Relaxed point defects in MgZn2Te2S (Imm2)

Each is one defect in a periodic cell, named by the atoms that it adds and removes. Nearby atoms may have rearranged, and its site needn't be the most stable one. Unless it was free, the lattice is the bulk crystal's, which may come from another functional.

Mg in place of one Te atom (Mg9S8Te15Zn16, charge -3, atomic moments summing to 0.5 μB), loosely relaxed in r2SCAN+rVV10:
48
Lattice="0 -8.4645 5.9461 0 8.4645 5.9461 -12.5519 0 0" pbc="T T T"
Mg -12.431 0.014 0.104
Zn -1.875 -2.068 2.555
Zn -1.86 2.104 2.556
Mg -6.211 -2.176 2.868
Mg -6.174 2.135 2.864
Mg -8.668 0.014 3.057
Zn -10.983 -1.227 3.398
Zn -11.219 1.221 3.52
S -6.256 -0.021 4.044
Te -2.068 -4.173 4.146
Te -10.43 -4.002 4.094
Te -10.446 3.985 4.095
Te -2.072 0.017 4.179
S -6.221 4.179 4.24
Te -2.044 4.21 4.151
S -6.258 -4.213 4.263
Zn -4.368 0.001 5.441
Zn -4.297 -4.179 5.545
Zn -9.695 -0.063 5.514
Zn -8.238 4.11 5.538
Zn -4.276 4.185 5.543
Zn -8.261 -4.124 5.576
Mg -12.3 0.056 5.891
Mg -12.447 -4.227 5.985
Mg -12.43 4.269 6.01
Te -4.079 -6.329 7.043
Te -8.354 6.297 7.037
Te -4.095 6.333 7.049
Te -8.351 -6.346 7.066
Te -4.179 -2.081 7.113
Te -8.375 2.027 7.109
Te -4.174 2.086 7.115
S -12.528 -6.322 7.208
Te -8.371 -2.063 7.155
S -12.547 -2.115 7.265
S -0.001 2.17 7.304
S -12.508 6.366 7.252
Zn -1.922 -2.126 8.543
Zn -10.579 -2.247 8.616
Zn -1.933 2.147 8.565
Zn -10.556 2.235 8.607
Mg -6.308 -2.156 8.942
Mg -6.326 2.141 8.917
Te -10.406 -0.005 10.074
Te -2.012 0.003 10.097
S -6.193 0 10.154
Zn -8.14 -0.017 11.488
Zn -4.261 0.001 11.461

Zn in place of one S atom (Mg8S7Te16Zn17, charge +4), loosely relaxed in r2SCAN+rVV10:
48
Lattice="0 -8.4645 5.9461 0 8.4645 5.9461 -12.5519 0 0" pbc="T T T"
Zn -1.945 -1.906 2.389
Zn -10.463 -2.155 2.589
Zn -10.07 2.116 2.962
Mg -6.316 -2.115 3.096
Zn -2.499 2.116 3.084
Mg -6.472 2.112 3.192
Te -10.292 -4.271 4.128
Te -2.141 -4.149 4.17
Te -10.417 -0.077 4.177
Te -2.057 -0.085 4.228
Te -10.417 4.304 4.183
Te -2.052 4.314 4.226
S -6.259 -4.26 4.268
S -6.237 -0.008 4.315
S -6.233 4.232 4.314
Zn -2.428 -6.36 5.393
Zn -8.137 -4.193 5.626
Zn -4.459 -4.077 5.644
Mg -12.394 -3.517 5.555
Zn -8.174 -0.017 5.626
Zn -4.333 0.001 5.623
Zn -4.328 4.235 5.619
Zn -8.17 4.255 5.624
Mg -12.403 7.763 5.575
Mg -12.466 0.128 6.015
Mg -12.467 4.111 6.015
Te -8.304 -6.347 7.09
Te -8.302 -2.12 7.139
Te -8.358 2.119 7.095
Te -4.16 2.119 7.137
Te -8.297 6.356 7.136
Te -4.29 -6.343 7.153
Te -4.213 -2.072 7.207
Te -4.216 6.302 7.21
S -12.478 -1.946 7.324
S -12.486 6.179 7.332
S -12.517 2.119 7.35
Zn -1.936 -2.348 8.316
Zn -10.466 -2.079 8.547
Zn -10.53 2.116 8.535
Zn -1.953 2.106 8.459
Mg -6.298 2.113 8.929
Mg -6.313 -2.124 9.043
Te -2.146 -0.106 10.112
Te -10.302 0.041 10.081
S -6.257 0.022 10.218
Zn -4.462 -0.149 11.603
Zn -8.14 -0.033 11.57

Zn in place of one S atom (Mg8S7Te16Zn17, charge -2), loosely relaxed in r2SCAN+rVV10:
48
Lattice="0 -8.4645 5.9461 0 8.4645 5.9461 -12.5519 0 0" pbc="T T T"
Zn -12.484 1.493 1.407
Zn -1.945 2.567 1.972
Zn -10.548 2.619 2.074
Zn -10.662 -2.092 2.731
Zn -1.892 -2.115 2.746
Mg -6.27 -2.001 3.025
Mg -6.262 2.16 3.108
Te -10.469 0.195 4.012
Te -2.081 0.173 4.016
S -6.279 -4.182 4.163
Te -2.176 4.224 4.17
Te -10.36 4.28 4.205
Te -10.541 -4.228 4.287
Te -2.013 -4.247 4.29
S -6.273 4.286 4.346
S -6.277 0.059 4.361
Zn -8.207 -4.224 5.499
Zn -4.35 -4.238 5.494
Zn -8.347 0.042 5.549
Zn -4.208 0.026 5.55
Zn -8.211 4.311 5.683
Zn -4.315 4.298 5.662
Mg 0.001 -0.034 5.866
Mg -0.007 4.017 5.894
Mg -0.039 7.95 5.938
Mg -12.535 -4.445 6.506
Te -8.17 -6.308 7.071
Te -4.359 -6.324 7.065
Te -8.386 -2.109 7.079
Te -4.169 -2.129 7.073
Te -8.407 2.14 7.172
Te -4.149 2.132 7.166
Te -8.406 6.411 7.221
Te -4.141 6.389 7.212
S -12.549 -2.066 7.265
S -0.004 2.007 7.277
S -0.004 5.97 7.333
Zn -1.959 -2.139 8.547
Zn -10.595 -2.093 8.561
Zn -10.641 2.174 8.626
Zn -1.921 2.159 8.625
Mg -6.275 -2.132 8.898
Mg -6.277 2.097 8.953
Te -10.446 -0.001 10.1
Te -2.135 -0.035 10.07
S -6.283 -0.045 10.2
Zn -8.235 0.004 11.533
Zn -4.329 -0.013 11.528

Zn in place of one S atom (Mg8S7Te16Zn17, charge -4), loosely relaxed in r2SCAN+rVV10:
48
Lattice="0 -8.4645 5.9461 0 8.4645 5.9461 -12.5519 0 0" pbc="T T T"
Mg -12.527 -0.017 0.208
Zn -10.62 -2.015 2.644
Zn -1.965 -2.02 2.629
Mg -6.303 -2.035 3.031
Mg -6.306 2.114 2.972
Zn -0.203 2.077 2.99
Te -10.465 -4.171 4.102
Te -2.109 -4.16 4.112
S -6.297 -4.204 4.204
Te -10.433 0.089 4.164
Te -2.188 0.072 4.183
Te -10.422 4.119 4.157
Te -2.169 4.156 4.178
S -6.306 0.03 4.351
S -6.302 4.19 4.359
Zn -4.35 -4.294 5.536
Zn -8.237 -4.311 5.55
Zn -8.312 -0.067 5.624
Zn -4.322 -0.064 5.649
Zn -8.313 4.294 5.635
Zn -4.3 4.291 5.634
Mg -0.021 0.011 5.914
Mg -0.008 4.226 5.904
Mg -12.545 -4.174 6.124
Zn -1.34 -6.331 6.796
Zn -11.29 -6.308 6.991
Te -8.398 -6.364 7.121
Te -4.212 -6.338 7.119
Te -8.371 -2.205 7.143
Te -4.225 6.432 7.148
Te -4.227 -2.21 7.156
Te -8.407 2.107 7.166
Te -4.186 2.118 7.175
S -0.021 2.119 7.239
Te -8.372 6.438 7.15
S -0.015 -2.004 7.292
S -0.012 6.248 7.276
Zn -10.617 -2.225 8.601
Zn -1.97 -2.205 8.588
Zn -10.652 2.109 8.601
Zn -1.934 2.115 8.61
Mg -6.303 -2.213 8.98
Mg -6.3 2.109 8.952
Te -10.471 -0.068 10.061
Te -2.093 -0.063 10.074
S -6.287 -0.042 10.152
Zn -8.232 0.062 11.485
Zn -4.34 0.073 11.493

Zn in place of one S atom (Mg8S7Te16Zn17, charge +3, atomic moments summing to 0.5 μB), relaxed in r2SCAN+rVV10:
48
Lattice="0 -8.4645 5.9461 0 8.4645 5.9461 -12.5519 0 0" pbc="T T T"
Zn -1.938 -2.035 2.533
Zn -10.531 -2.178 2.603
Zn -2.218 2.118 2.691
Zn -10.049 2.116 2.937
Mg -6.283 -2.105 3.025
Mg -6.331 2.113 3.152
Te -2.077 -0.003 4.134
Te -2.075 4.233 4.137
Te -10.389 -4.273 4.175
S -6.294 -4.225 4.248
Te -2.165 -4.248 4.198
Te -10.429 -0.068 4.156
Te -10.432 4.299 4.156
S -6.258 -0.016 4.299
S -6.257 4.243 4.298
Zn -8.182 -4.182 5.604
Zn -4.454 -4.122 5.609
Zn -8.19 -0.009 5.618
Zn -4.326 0.015 5.578
Zn -8.192 4.246 5.612
Zn -4.325 4.212 5.578
Mg -12.49 -3.824 5.802
Mg -12.497 8.044 5.798
Zn -1.806 -6.35 5.966
Mg -12.52 0.095 5.963
Mg -12.519 4.135 5.964
Te -8.256 -6.35 7.079
Te -4.344 -6.347 7.067
Te -8.344 -2.109 7.142
Te -8.381 2.119 7.118
Te -4.174 2.114 7.122
Te -8.346 6.343 7.139
Te -4.162 -2.067 7.16
Te -4.165 6.295 7.157
S -12.521 -1.967 7.301
S -12.542 2.115 7.298
S -12.522 6.195 7.307
Zn -1.934 -2.201 8.481
Zn -10.532 -2.06 8.545
Zn -10.578 2.119 8.542
Zn -1.963 2.12 8.476
Mg -6.293 2.114 8.943
Mg -6.281 -2.131 8.971
Te -10.394 0.038 10.115
Te -2.17 0.016 10.137
S -6.291 -0.011 10.195
Zn -8.185 -0.051 11.541
Zn -4.45 -0.108 11.558

Zn in place of one S atom (Mg8S7Te16Zn17, charge +1, atomic moments summing to 0.4 μB), loosely relaxed in r2SCAN+rVV10:
48
Lattice="0 -8.4645 5.9461 0 8.4645 5.9461 -12.5519 0 0" pbc="T T T"
Zn -10.601 -2.2 2.635
Zn -1.935 -2.073 2.644
Zn -1.867 2.453 2.624
Zn -10.13 2.106 2.876
Mg -6.298 -2.102 3.037
Mg -6.214 2.128 3.025
Te -2.059 0.156 4.027
Te -10.493 4.287 4.132
S -6.315 -4.261 4.214
Te -2.09 -4.241 4.197
Te -10.46 -0.06 4.159
Te -2.176 4.391 4.247
Te -10.525 -4.271 4.257
S -6.284 0.025 4.276
S -6.298 4.245 4.273
Zn -8.23 -4.221 5.538
Zn -4.391 -4.248 5.517
Zn -4.281 0.045 5.503
Zn -8.213 0.003 5.603
Zn -8.239 4.234 5.58
Zn -4.418 4.26 5.653
Mg -0.018 8.059 5.762
Mg -0.051 0.066 5.935
Mg -0.029 4.153 5.985
Mg -0.045 -4.109 6.161
Zn -1.141 -6.55 6.325
Te -4.188 -2.112 7.015
Te -8.28 -6.36 7.075
Te -4.161 -6.34 7.081
Te -8.349 -2.134 7.104
Te -8.427 2.124 7.124
Te -4.186 2.113 7.116
Te -8.392 6.312 7.16
Te -4.184 6.357 7.197
S -0.002 -1.983 7.273
S -0.006 2.099 7.277
S -12.547 6.204 7.303
Zn -2.01 -2.118 8.45
Zn -10.56 -2.059 8.493
Zn -1.967 2.148 8.533
Zn -10.627 2.133 8.586
Mg -6.239 -2.124 8.919
Mg -6.303 2.07 8.927
Te -2.209 -0.024 10.009
Te -10.407 -0.007 10.087
S -6.3 -0.036 10.219
Zn -8.218 -0.074 11.545
Zn -4.38 -0.045 11.546

Zn in place of one S atom (Mg8S7Te16Zn17, charge -1, atomic moments summing to 0.4 μB), loosely relaxed in r2SCAN+rVV10:
48
Lattice="0 -8.4645 5.9461 0 8.4645 5.9461 -12.5519 0 0" pbc="T T T"
Zn -12.429 1.802 1.488
Zn -10.419 2.77 2.11
Zn -2.056 1.876 2.29
Zn -10.642 -2.007 2.643
Zn -1.923 -2.248 2.755
Mg -6.231 -2.032 2.992
Mg -6.241 2.141 3.102
Te -10.543 0.282 3.926
Te -2.111 4.065 4.045
S -6.208 -4.184 4.181
Te -10.43 -4.135 4.183
Te -2.196 -0.059 4.172
Te -10.351 4.363 4.216
Te -1.961 -4.351 4.338
S -6.31 0.031 4.337
S -6.264 4.261 4.332
Zn -4.299 -4.282 5.543
Zn -8.146 -4.143 5.492
Zn -8.388 0.094 5.483
Zn -4.252 4.225 5.565
Zn -4.356 -0.045 5.66
Zn -8.182 4.323 5.686
Mg -12.536 0.02 5.877
Mg -0.025 4.092 5.881
Mg -0.175 8.142 6.043
Mg -12.319 -4.254 6.3
Te -8.135 -6.244 7.047
Te -4.324 -6.42 7.064
Te -4.208 -2.2 7.139
Te -8.438 -2.032 7.061
Te -4.145 2.114 7.162
Te -8.418 2.152 7.151
Te -4.112 6.302 7.153
Te -8.376 6.453 7.187
S -12.531 -2.011 7.279
S -0.003 2.066 7.259
S -0.034 6.081 7.309
Zn -1.951 -2.212 8.544
Zn -10.603 -1.981 8.62
Zn -1.916 2.084 8.613
Zn -10.642 2.2 8.605
Mg -6.345 -2.149 8.905
Mg -6.281 2.107 8.943
Te -2.17 -0.097 10.074
S -6.332 -0.044 10.174
Te -10.528 0.099 10.188
Zn -4.391 -0.083 11.495
Zn -8.263 0.05 11.519

Zn in place of one S atom (Mg8S7Te16Zn17, charge -3, atomic moments summing to 0.4 μB), loosely relaxed in r2SCAN+rVV10:
48
Lattice="0 -8.4645 5.9461 0 8.4645 5.9461 -12.5519 0 0" pbc="T T T"
Mg -0.001 0.258 0.28
Zn -1.949 -2.054 2.568
Zn -10.637 -2.019 2.61
Zn -0.286 1.373 2.809
Mg -6.281 -2.058 2.965
Mg -6.336 2.098 3.017
Te -10.464 -4.163 4.092
Te -2.118 -4.176 4.086
Te -2.079 4.04 4.067
Te -10.414 4.112 4.116
S -6.307 -4.184 4.203
Te -2.191 -0.045 4.243
Te -10.418 0.061 4.17
S -6.3 -0.009 4.332
S -6.27 4.178 4.345
Zn -4.361 -4.271 5.527
Zn -4.211 4.232 5.545
Zn -8.245 -4.275 5.553
Zn -8.281 -0.072 5.639
Zn -8.288 4.262 5.599
Zn -4.377 -0.069 5.695
Mg -12.549 4.266 5.894
Mg -12.538 -4.15 6.05
Mg -12.543 0.014 5.954
Zn -1.574 -6.063 6.952
Te -8.381 -6.36 7.111
Te -4.321 -6.366 7.079
Te -8.382 6.409 7.115
Te -4.192 6.385 7.079
Te -8.404 -2.187 7.174
Te -4.187 -2.216 7.18
Te -8.403 2.105 7.157
Te -4.176 2.111 7.162
S -0.015 2.147 7.229
S -0.007 6.365 7.203
S -12.55 -2.007 7.305
Zn -11.145 -5.94 7.419
Zn -1.924 -2.208 8.636
Zn -10.65 2.125 8.583
Zn -1.928 2.096 8.591
Zn -10.643 -2.171 8.667
Mg -6.299 -2.224 8.963
Mg -6.297 2.122 8.951
Te -10.509 0.014 10.135
S -6.305 -0.048 10.126
Te -2.073 -0.036 10.115
Zn -4.361 0.035 11.453
Zn -8.227 0.051 11.479

Zn in place of one Te atom (Mg8S8Te15Zn17, charge -2), relaxed in r2SCAN+rVV10:
48
Lattice="0 -8.4645 5.9461 0 8.4645 5.9461 -12.5519 0 0" pbc="T T T"
Mg -12.492 0.029 0.105
Te -8.628 1.962 1.391
Zn -10.802 -1.854 2.525
Zn -2.012 -2.123 2.578
Zn -2.063 2.113 2.55
Mg -6.394 1.998 3.008
Mg -6.437 -2.143 3.073
Zn -11.39 1.842 3.297
Zn -10.036 -0.094 3.836
Te -10.423 -4.132 4.133
Te -2.011 0.004 4.13
Te -10.431 4.283 4.095
Te -2.071 4.263 4.08
Te -2.099 -4.224 4.171
S -6.214 4.15 4.236
S -6.19 -0.051 4.341
S -6.336 -4.266 4.38
Zn -8.37 -0.011 5.484
Zn -8.19 4.177 5.531
Zn -4.337 -4.223 5.6
Zn -4.229 -0.012 5.556
Mg -12.118 0.313 5.568
Zn -4.279 4.227 5.562
Zn -8.321 -4.351 5.763
Mg -12.494 4.192 5.907
Mg -12.481 -4.142 5.978
Te -4.286 -6.372 7.116
S -12.433 -1.917 7.081
Te -4.113 2.116 7.134
Te -8.413 6.256 7.065
S -0.165 6.281 7.115
S -0.121 -6.273 7.217
Te -8.304 -2.125 7.176
Te -4.112 -2.107 7.154
Te -8.317 2.1 7.152
Te -4.271 6.322 7.156
S -12.477 2.135 7.253
Zn -10.575 -2.051 8.524
Zn -1.797 -2.037 8.452
Zn -1.876 2.115 8.556
Zn -10.537 2.187 8.612
Mg -6.247 -2.151 8.994
Mg -6.255 2.138 8.973
Te -10.427 0.031 10.118
Te -2.055 0 10.119
S -6.271 0 10.225
Zn -4.319 -0.033 11.519
Zn -8.2 -0.009 11.607

Zn in place of one Te atom (Mg8S8Te15Zn17, charge -4), relaxed in r2SCAN+rVV10:
48
Lattice="0 -8.4645 5.9461 0 8.4645 5.9461 -12.5519 0 0" pbc="T T T"
Mg -11.698 -0.003 1.158
Zn -1.952 -2.089 2.522
Zn -1.948 2.104 2.522
Zn -10.741 2.062 2.723
Zn -10.792 -2.072 2.756
Mg -6.379 -2.034 2.987
Mg -6.356 2.02 2.995
Zn -10.798 0.003 3.765
Te -2.141 -4.188 4.118
Te -1.936 0.013 4.127
Te -10.437 4.239 4.15
Te -2.152 4.197 4.118
Te -10.426 -4.257 4.157
S -6.253 -4.176 4.235
S -6.255 4.172 4.236
S -6.352 -0.012 4.312
Zn -8.838 -0.001 5.043
Zn -4.27 0.009 5.339
Zn -8.192 -4.155 5.606
Zn -4.329 -4.197 5.603
Zn -8.204 4.173 5.6
Zn -4.336 4.204 5.608
Mg -0.004 -4.058 5.915
Mg -12.137 -0.01 5.871
Mg -0.01 4.052 5.91
Te -4.234 -6.365 7.107
Te -8.386 -6.284 7.07
S -0.131 -6.147 7.083
Te -4.171 -2.059 7.124
Te -8.436 -2.012 7.11
Te -8.427 2.02 7.104
Te -4.169 2.066 7.132
S -0.136 6.142 7.083
Te -8.416 6.29 7.075
Te -4.242 6.376 7.107
S -0.013 -2.047 7.313
S -0.008 2.041 7.305
Zn -10.603 -2.084 8.642
Zn -1.962 -2.03 8.624
Zn -1.949 2.039 8.619
Zn -10.597 2.076 8.632
Mg -6.345 -2.149 8.91
Mg -6.344 2.146 8.91
S -6.271 -0.001 10.171
Te -1.975 0.005 10.236
Te -10.528 -0.001 10.267
Zn -4.281 0.007 11.43
Zn -8.204 -0.002 11.529

Zn in place of one Te atom (Mg8S8Te15Zn17, charge -3, atomic moments summing to 0.4 μB), relaxed in r2SCAN+rVV10:
48
Lattice="0 -8.4645 5.9461 0 8.4645 5.9461 -12.5519 0 0" pbc="T T T"
Mg -11.693 -0.002 1.123
Zn -2.01 -2.11 2.529
Zn -2.008 2.115 2.534
Zn -10.874 -2.107 2.782
Zn -10.871 2.106 2.773
Mg -6.385 -2.046 2.998
Mg -6.386 2.041 2.999
Zn -10.481 0 3.676
Te -2.14 -4.232 4.096
Te -1.996 0.002 4.117
Te -2.139 4.234 4.099
Te -10.454 -4.285 4.158
S -6.271 -4.193 4.246
S -6.274 4.193 4.244
Te -10.454 4.278 4.153
S -6.328 -0.004 4.32
Zn -8.777 0.004 5.317
Zn -4.295 0.002 5.45
Zn -8.216 -4.2 5.602
Zn -4.33 -4.223 5.582
Zn -8.219 4.212 5.602
Zn -4.333 4.229 5.578
Mg -12.106 -0.006 5.725
Mg -0.023 -4.096 5.921
Mg -0.019 4.09 5.919
Te -4.265 -6.372 7.105
Te -8.443 -6.307 7.106
S -0.157 -6.173 7.122
Te -8.41 -2.055 7.127
Te -4.152 -2.085 7.112
Te -8.407 2.062 7.127
Te -4.155 2.088 7.111
S -0.152 6.167 7.124
Te -8.445 6.314 7.109
Te -4.27 6.377 7.102
S -12.524 -2.022 7.234
S -12.522 2.014 7.229
Zn -10.61 -2.061 8.618
Zn -1.915 -2.004 8.573
Zn -1.914 2.008 8.566
Zn -10.61 2.059 8.614
Mg -6.307 -2.135 8.917
Mg -6.307 2.135 8.92
S -6.267 -0.001 10.18
Te -1.956 0.004 10.214
Te -10.53 0 10.257
Zn -4.262 0.004 11.421
Zn -8.207 0.002 11.533

One interstitial Zn atom (Mg16S16Te32Zn33, charge +2), loosely relaxed in r2SCAN+rVV10:
97
Lattice="0 -8.4645 11.8922 0 -8.4645 -11.8922 12.5519 -8.4645 0" pbc="T T T"
Te 8.391 -14.825 -10.735
Te 4.167 -10.584 -10.703
Zn 10.597 -14.839 -9.289
Zn 1.936 -10.582 -9.288
Mg 6.307 -14.805 -8.902
Mg 6.283 -10.583 -8.897
Te 10.423 -12.701 -7.779
Te 10.439 -16.941 -7.747
Te 2.106 -12.693 -7.72
Te 2.106 -8.47 -7.721
S 6.279 -12.7 -7.634
Zn 8.223 -16.929 -6.311
Zn 4.356 -12.693 -6.317
Zn 8.211 -12.704 -6.325
Zn 4.356 -8.471 -6.318
Mg 12.525 -21.139 -5.927
Mg 12.526 -16.956 -5.927
Mg 12.426 -12.82 -5.922
Te 8.365 -19.047 -4.77
Te 4.172 -14.795 -4.754
Te 8.384 -14.814 -4.782
Te 4.163 -10.583 -4.778
Te 8.384 -10.58 -4.804
Te 4.172 -6.371 -4.754
S 12.547 -19.047 -4.646
S 12.545 -14.863 -4.636
Zn 10.607 -19.046 -3.346
Zn 1.937 -14.79 -3.346
Zn 10.589 -14.849 -3.343
Zn 1.939 -10.583 -3.349
Zn 10.534 -10.581 -3.32
Zn 1.939 -6.377 -3.347
Mg 6.276 -10.582 -2.966
Mg 6.297 -14.804 -2.944
Mg 6.297 -6.36 -2.945
Mg 6.392 -19.047 -2.832
Te 10.434 -21.148 -1.795
Te 2.112 -16.886 -1.777
Te 10.434 -16.943 -1.797
Te 2.11 -12.689 -1.797
Te 10.457 -12.709 -1.832
Te 2.111 -8.477 -1.797
Te 10.455 -8.452 -1.83
Te 2.116 -4.283 -1.777
S 6.262 -16.912 -1.66
S 6.276 -12.689 -1.684
S 6.276 -8.475 -1.683
Zn 8.22 -21.168 -0.359
Zn 8.219 -16.926 -0.361
Zn 4.334 -12.687 -0.385
Zn 8.219 -12.688 -0.385
Zn 4.335 -8.476 -0.384
Zn 8.218 -8.473 -0.384
Zn 4.335 -16.926 -0.333
Zn 4.337 -4.242 -0.333
Mg 12.549 -21.157 -0.001
Mg 12.549 -16.939 -0.002
Mg 12.528 -12.688 0.016
Mg 12.526 -8.478 0.017
Te 8.383 -19.047 1.171
Te 4.176 -14.787 1.192
Te 8.393 -14.804 1.153
Te 4.19 -10.581 1.179
Te 8.401 -10.581 1.153
Te 4.178 -6.378 1.194
S 12.532 -23.275 1.275
S 12.533 -14.82 1.274
S 0.008 -10.583 1.289
S 0.004 -2.118 1.292
Zn 1.924 -14.979 2.488
Zn 1.963 -10.582 2.524
Zn 1.924 -6.184 2.488
Zn 10.611 -19.05 2.582
Zn 10.597 -14.79 2.602
Zn 10.614 -10.582 2.597
Mg 6.308 -14.825 2.988
Mg 6.316 -10.582 2.977
Te 10.424 -16.93 4.11
Te 10.438 -12.689 4.144
Te 2.115 -12.734 4.171
S 6.299 -12.699 4.243
S 6.299 -8.466 4.244
Te 2.114 -8.43 4.169
S 6.279 -16.93 4.257
Zn 8.212 -16.921 5.565
Zn 4.435 -12.779 5.592
Zn 8.223 -12.699 5.58
Zn 4.434 -8.386 5.592
Zn 1.992 -10.581 5.704
Mg 12.424 -16.81 5.97
Te 8.384 -14.812 7.11
Te 4.236 -10.583 7.129
S 0.085 -10.583 7.176
S 12.543 -14.767 7.256
Zn 10.588 -14.778 8.55
Zn 1.954 -10.585 8.728
S 6.264 -12.718 10.232

One interstitial Mg atom (Mg17S16Te32Zn32, charge +2), relaxed in r2SCAN+rVV10:
97
Lattice="0 -8.4645 11.8922 0 -8.4645 -11.8922 12.5519 -8.4645 0" pbc="T T T"
Mg 0.001 -8.465 -11.861
Te 8.366 -14.797 -10.72
Te 4.188 -10.597 -10.721
Zn 10.587 -14.806 -9.267
Zn 1.966 -10.588 -9.268
Mg 6.277 -14.808 -8.875
Mg 6.277 -10.587 -8.875
Te 10.441 -16.922 -7.708
Te 2.13 -12.697 -7.727
Te 10.422 -12.697 -7.726
Te 2.112 -8.473 -7.708
S 6.277 -12.698 -7.612
Zn 8.21 -16.902 -6.312
Zn 4.348 -12.697 -6.305
Zn 8.206 -12.697 -6.304
Zn 4.343 -8.493 -6.313
Mg 0.072 -12.698 -5.857
Mg 12.482 -12.697 -5.856
Mg 0 -8.466 -5.896
Te 8.361 -19.052 -4.724
Te 4.162 -14.809 -4.75
Te 8.39 -14.81 -4.75
Te 4.162 -10.584 -4.75
Te 8.39 -10.584 -4.75
Te 4.192 -6.343 -4.726
S 12.542 -19.04 -4.62
S 0.012 -6.355 -4.62
Zn 10.652 -19.044 -3.262
Zn 1.942 -14.808 -3.317
Zn 10.611 -14.809 -3.318
Zn 1.942 -10.586 -3.317
Zn 10.611 -10.585 -3.318
Zn 1.902 -6.35 -3.261
Mg 6.277 -14.745 -2.949
Mg 6.277 -10.65 -2.949
Mg 6.276 -18.797 -2.778
Mg 6.276 -6.598 -2.779
Te 10.458 -21.161 -1.763
Te 2.122 -16.914 -1.768
Te 10.431 -16.914 -1.769
Te 2.109 -12.697 -1.769
Te 10.444 -12.697 -1.77
Te 2.122 -8.481 -1.768
Te 10.432 -8.48 -1.769
Te 2.093 -4.233 -1.763
S 6.277 -16.768 -1.55
S 6.277 -12.697 -1.615
S 6.277 -8.626 -1.551
Zn 8.211 -21.162 -0.401
Zn 4.34 -4.232 -0.401
Zn 4.302 -16.882 -0.277
Zn 8.252 -16.882 -0.277
Zn 4.321 -12.697 -0.332
Zn 8.232 -12.697 -0.331
Zn 4.302 -8.511 -0.278
Zn 8.252 -8.512 -0.278
Mg 0.001 -8.465 0.031
Mg 0.019 -12.697 0.071
Mg 12.533 -12.698 0.07
Te 8.366 -19.062 1.172
Te 4.188 -6.332 1.171
S 12.531 -23.29 1.315
S 12.531 -19.034 1.315
Te 4.147 -14.779 1.256
Te 8.406 -14.78 1.257
Te 4.148 -10.614 1.256
Te 8.405 -10.614 1.256
S 0.024 -6.361 1.314
S 0.023 -2.105 1.314
Zn 10.587 -19.052 2.625
Zn 1.902 -14.851 2.628
Zn 10.652 -14.85 2.626
Zn 1.903 -10.543 2.628
Zn 10.651 -10.543 2.626
Zn 1.967 -6.342 2.624
Mg 6.277 -14.812 3.034
Mg 6.276 -10.583 3.034
Te 1.968 -12.697 4.141
Te 10.587 -12.697 4.14
Te 10.442 -16.936 4.184
Te 2.113 -8.456 4.184
S 6.276 -16.926 4.286
S 6.276 -8.469 4.286
S 6.278 -12.697 4.406
Zn 4.125 -12.697 5.475
Zn 8.43 -12.696 5.474
Zn 8.21 -16.956 5.579
Zn 4.343 -8.437 5.581
Mg 0.001 -8.465 5.997
Te 8.361 -14.807 7.167
Te 4.192 -10.587 7.167
S 12.542 -14.819 7.272
Mg 6.278 -12.697 7.27
S 0.012 -10.575 7.272
Zn 10.652 -14.814 8.631
Zn 1.902 -10.58 8.631
S 6.276 -12.697 10.031
